Relaxed point defects in Sr2Ti3O8 (C2/m)

Each is one defect in a periodic cell, named by the atoms that it adds and removes. Nearby atoms may have rearranged, and its site needn't be the most stable one. Unless it was free, the lattice is the bulk crystal's, which may come from another functional.

Cu in place of one Ti atom (CuO40Sr10Ti14, charge -2, atomic moments summing to 0.9 μB), loosely relaxed in r2SCAN:
65
Lattice="-7.6231 -3.0688 4.8002 2.3367 -3.0688 9.6205 -5.861 9.2065 -0.0067" pbc="T T T"
Ti -0.004 -0.013 0.035
O -1.246 1.298 0.536
O -5.474 2.999 1.907
O -5.492 6.015 2.239
O -2.426 3.462 2.372
Ti -6.805 4.662 2.381
Ti -6.633 7.554 2.371
O -7.996 6.085 2.501
O -2.116 -0.088 2.869
Sr -4.101 3.077 3.991
Sr -9.938 6.155 3.964
O -0.395 -1.38 4.247
O -6.278 4.412 4.244
O -6.257 -1.758 4.275
O -6.283 1.742 4.269
Ti -1.728 0.034 4.756
Ti -7.603 3.111 4.841
O -3.062 -1.339 5.349
O -3.096 1.309 5.315
O -8.926 1.811 5.275
O -8.935 4.461 5.341
O -3.091 4.837 5.319
Sr -5.326 -0.003 5.647
Sr -11.154 3.094 5.648
Sr -5.278 6.13 5.629
O -6.982 -3.52 6.611
O -1.34 0.027 6.742
O -7.188 3.177 6.711
O -7.307 0.036 7.057
O -7.22 6.184 7.079
Ti -2.597 -1.606 7.188
Cu -8.497 -1.541 7.248
Ti -8.573 1.359 7.162
Ti -2.612 1.601 7.197
Ti -2.647 4.506 7.201
Ti -8.509 4.703 7.223
O -3.888 3.06 7.332
O -3.859 -3.011 7.377
O -3.923 -0.003 7.686
O -9.808 3.286 7.701
O -3.9 6.099 7.695
Sr -5.858 -3.085 8.763
Sr -5.871 3.049 8.786
Sr 0.017 -0.006 8.898
O -8.115 1.755 9.047
O -8.016 -1.768 9.119
O -2.168 -1.319 9.09
O -2.201 1.355 9.066
O -8.008 4.436 9.094
Ti -3.517 -0.029 9.613
Ti -9.375 3.102 9.601
O -4.863 -1.362 10.145
O -4.864 1.306 10.12
O -4.865 4.773 10.124
O -10.739 4.438 10.185
Sr -7.057 0.01 10.359
Sr -1.134 -3.039 10.452
O -8.959 3.116 11.511
O -9.022 -0.03 11.782
O -3.148 -3.069 11.876
Ti -4.389 -4.513 12.036
Ti -4.408 -1.611 12.031
O -5.644 -3.075 12.222
O -5.689 -0.008 12.475
O -9.736 1.69 13.773

Cu in place of one Ti atom (CuO40Sr10Ti14, charge +2, atomic moments summing to 0.9 μB), loosely relaxed in r2SCAN:
65
Lattice="-7.6231 -3.0688 4.8002 2.3367 -3.0688 9.6205 -5.861 9.2065 -0.0067" pbc="T T T"
O -1.459 1.232 0.431
O -5.444 3.072 1.929
O -1.897 2.982 2.434
O -5.46 6.198 2.376
Ti -6.841 7.615 2.418
Ti -6.64 4.743 2.483
O -7.958 6.084 2.641
O -2.392 -0.349 2.95
Sr -3.98 3.037 3.911
Sr -10.008 6.078 3.946
O -6.378 -1.745 4.257
O -0.39 -1.062 4.282
O -6.264 1.718 4.272
O -6.248 4.37 4.302
Ti -2.056 -0.249 4.802
Ti -7.608 3.047 4.806
O -3.037 1.288 5.266
O -8.933 1.714 5.323
O -3.121 4.794 5.333
O -3.254 -1.446 5.398
O -8.943 4.388 5.351
Sr -5.31 6.213 5.519
Sr -5.339 -0.018 5.626
Sr -11.205 3.067 5.58
O -7.316 -2.98 6.662
O -1.436 -0.071 6.725
O -7.268 3 6.759
Cu -8.414 -1.494 6.857
O -7.236 6.153 7.046
Ti -2.74 4.44 7.147
Ti -8.676 1.615 7.218
Ti -2.614 1.566 7.203
Ti -8.431 4.762 7.161
O -3.921 2.987 7.292
O -3.867 -3.106 7.398
Ti -2.668 -1.6 7.352
O -3.995 6.073 7.645
O -3.945 -0.047 7.7
O -9.901 2.903 7.683
O -6.852 0.33 7.776
O -7.231 -0.929 8.182
Sr -5.796 -3.04 8.762
Sr -0.022 0.001 8.813
Sr -5.864 3.029 8.78
O -2.211 1.327 9.042
O -8.105 4.369 9.017
O -2.224 -1.351 9.121
O -8.091 1.716 9.105
Ti -3.58 6.041 9.501
Ti -3.597 0.049 9.665
Ti -9.413 3.115 9.686
O -10.724 4.42 10.136
O -4.888 -1.303 10.18
O -4.826 1.379 10.208
O -4.857 4.725 10.181
Sr -1.245 -3.136 10.438
Sr -7.014 0.083 10.542
O -9.006 3.069 11.518
O -9.049 -0.04 11.826
O -3.192 -3.079 11.889
Ti -4.435 -4.467 12.041
Ti -4.419 -1.603 12.046
O -5.68 -3.056 12.162
O -5.668 -0.026 12.538
O -9.871 1.693 13.83
